Relaxed surfaces of Ti2CdN (C2/m)

Miller indices refer to the conventional cell with roughly a = 5.2 Å, b = 3.0 Å, c = 14.3 Å, beta = 92.7°. A slab's termination, or an adsorbate's site, needn't be the most stable one. Unless it was free, the lattice is the bulk crystal's, which may come from another functional.

A (001) slab (2 Cd, 2 N and 4 Ti atoms), relaxed in RPBE:
8
Lattice="3.0668 0 0 1.5063 2.6714 0 0 0 26.5854" pbc="T T F"
Cd 2.67 1.559 7.305
Ti 1.135 0.663 9.788
N 4.188 2.446 10.891
Ti 2.67 1.56 12.05
Ti 0.549 0.321 14.535
N 3.605 2.106 15.695
Ti 2.085 1.218 16.797
Cd 0.55 0.321 19.281

A (001) slab with CO added as an adsorbate (1 C, 8 Cd, 8 N, 1 O and 16 Ti atoms), relaxed in RPBE with the first 16 atoms held:
34
Lattice="6.1336 0 0 3.0127 5.3428 0 0 0 26.5854" pbc="T T F"
Cd 2.67 1.559 6.055
Cd 5.736 1.559 6.055
Cd 4.176 4.231 6.055
Cd 7.243 4.231 6.055
Ti 1.135 0.663 8.538
Ti 4.201 0.663 8.538
Ti 2.641 3.334 8.538
Ti 5.708 3.334 8.538
N 4.188 2.446 9.641
N 7.255 2.446 9.641
N 5.694 5.118 9.641
N 8.761 5.118 9.641
Ti 2.67 1.56 10.8
Ti 5.737 1.56 10.8
Ti 4.177 4.231 10.8
Ti 7.244 4.231 10.8
Ti 0.534 0.31 13.276
Ti 3.598 0.31 13.275
Ti 2.042 2.984 13.278
Ti 5.105 2.984 13.276
N 3.584 2.096 14.44
N 6.653 2.095 14.435
N 5.097 4.769 14.445
N 8.159 4.764 14.44
Ti 2.06 1.216 15.544
Ti 5.131 1.206 15.527
Ti 3.577 3.881 15.547
Ti 6.644 3.868 15.544
Cd 0.578 0.289 18.022
Cd 3.578 0.299 17.951
Cd 2.075 3.004 17.997
Cd 5.108 3.033 18.022
C 6.083 1.762 19.991
O 6.107 1.776 21.152

A (001) slab with CO added as an adsorbate (1 C, 8 Cd, 8 N, 1 O and 16 Ti atoms), relaxed in RPBE with the first 16 atoms held:
34
Lattice="6.1336 0 0 3.0127 5.3428 0 0 0 26.5854" pbc="T T F"
Cd 2.67 1.559 6.055
Cd 5.736 1.559 6.055
Cd 4.176 4.231 6.055
Cd 7.243 4.231 6.055
Ti 1.135 0.663 8.538
Ti 4.201 0.663 8.538
Ti 2.641 3.334 8.538
Ti 5.708 3.334 8.538
N 4.188 2.446 9.641
N 7.255 2.446 9.641
N 5.694 5.118 9.641
N 8.761 5.118 9.641
Ti 2.67 1.56 10.8
Ti 5.737 1.56 10.8
Ti 4.177 4.231 10.8
Ti 7.244 4.231 10.8
Ti 0.598 0.353 13.284
Ti 3.664 0.353 13.284
Ti 2.104 3.024 13.284
Ti 5.171 3.024 13.284
N 3.654 2.138 14.446
N 6.721 2.138 14.446
N 5.161 4.81 14.446
N 8.227 4.81 14.446
Ti 2.135 1.251 15.55
Ti 5.202 1.251 15.551
Ti 3.642 3.922 15.551
Ti 6.708 3.922 15.55
Cd 0.602 0.354 18.03
Cd 3.668 0.354 18.029
Cd 2.108 3.025 18.029
Cd 5.175 3.025 18.03
C 2.974 1.915 23.051
O 2.057 1.312 23.357

A (001) slab with CO added as an adsorbate (1 C, 8 Cd, 8 N, 1 O and 16 Ti atoms), relaxed in RPBE with the first 16 atoms held:
34
Lattice="6.1336 0 0 3.0127 5.3428 0 0 0 26.5854" pbc="T T F"
Cd 2.67 1.559 6.055
Cd 5.736 1.559 6.055
Cd 4.176 4.231 6.055
Cd 7.243 4.231 6.055
Ti 1.135 0.663 8.538
Ti 4.201 0.663 8.538
Ti 2.641 3.334 8.538
Ti 5.708 3.334 8.538
N 4.188 2.446 9.641
N 7.255 2.446 9.641
N 5.694 5.118 9.641
N 8.761 5.118 9.641
Ti 2.67 1.56 10.8
Ti 5.737 1.56 10.8
Ti 4.177 4.231 10.8
Ti 7.244 4.231 10.8
Ti 0.541 0.316 13.285
Ti 3.607 0.32 13.278
Ti 2.05 2.985 13.278
Ti 5.114 2.987 13.278
N 3.598 2.102 14.44
N 6.663 2.102 14.444
N 5.104 4.771 14.444
N 8.168 4.771 14.445
Ti 2.078 1.214 15.548
Ti 5.142 1.216 15.55
Ti 3.585 3.881 15.55
Ti 6.649 3.884 15.534
Cd 0.539 0.315 18.016
Cd 3.607 0.314 17.98
Cd 2.045 2.988 17.98
Cd 5.112 2.986 17.985
C 0.538 0.315 20.378
O 0.534 0.313 21.527

A (001) slab (8 Cd, 8 N and 16 Ti atoms), relaxed in RPBE with the first 16 atoms held:
32
Lattice="6.1336 0 0 3.0127 5.3428 0 0 0 26.5854" pbc="T T F"
Cd 2.67 1.559 6.055
Cd 5.736 1.559 6.055
Cd 4.176 4.231 6.055
Cd 7.243 4.231 6.055
Ti 1.135 0.663 8.538
Ti 4.201 0.663 8.538
Ti 2.641 3.334 8.538
Ti 5.708 3.334 8.538
N 4.188 2.446 9.641
N 7.255 2.446 9.641
N 5.694 5.118 9.641
N 8.761 5.118 9.641
Ti 2.67 1.56 10.8
Ti 5.737 1.56 10.8
Ti 4.177 4.231 10.8
Ti 7.244 4.231 10.8
Ti 0.598 0.353 13.284
Ti 3.664 0.353 13.284
Ti 2.104 3.024 13.284
Ti 5.171 3.024 13.284
N 3.654 2.138 14.446
N 6.721 2.138 14.446
N 5.161 4.81 14.446
N 8.227 4.81 14.446
Ti 2.135 1.251 15.55
Ti 5.202 1.251 15.551
Ti 3.642 3.922 15.551
Ti 6.708 3.922 15.55
Cd 0.602 0.354 18.03
Cd 3.668 0.354 18.029
Cd 2.108 3.025 18.029
Cd 5.175 3.025 18.03
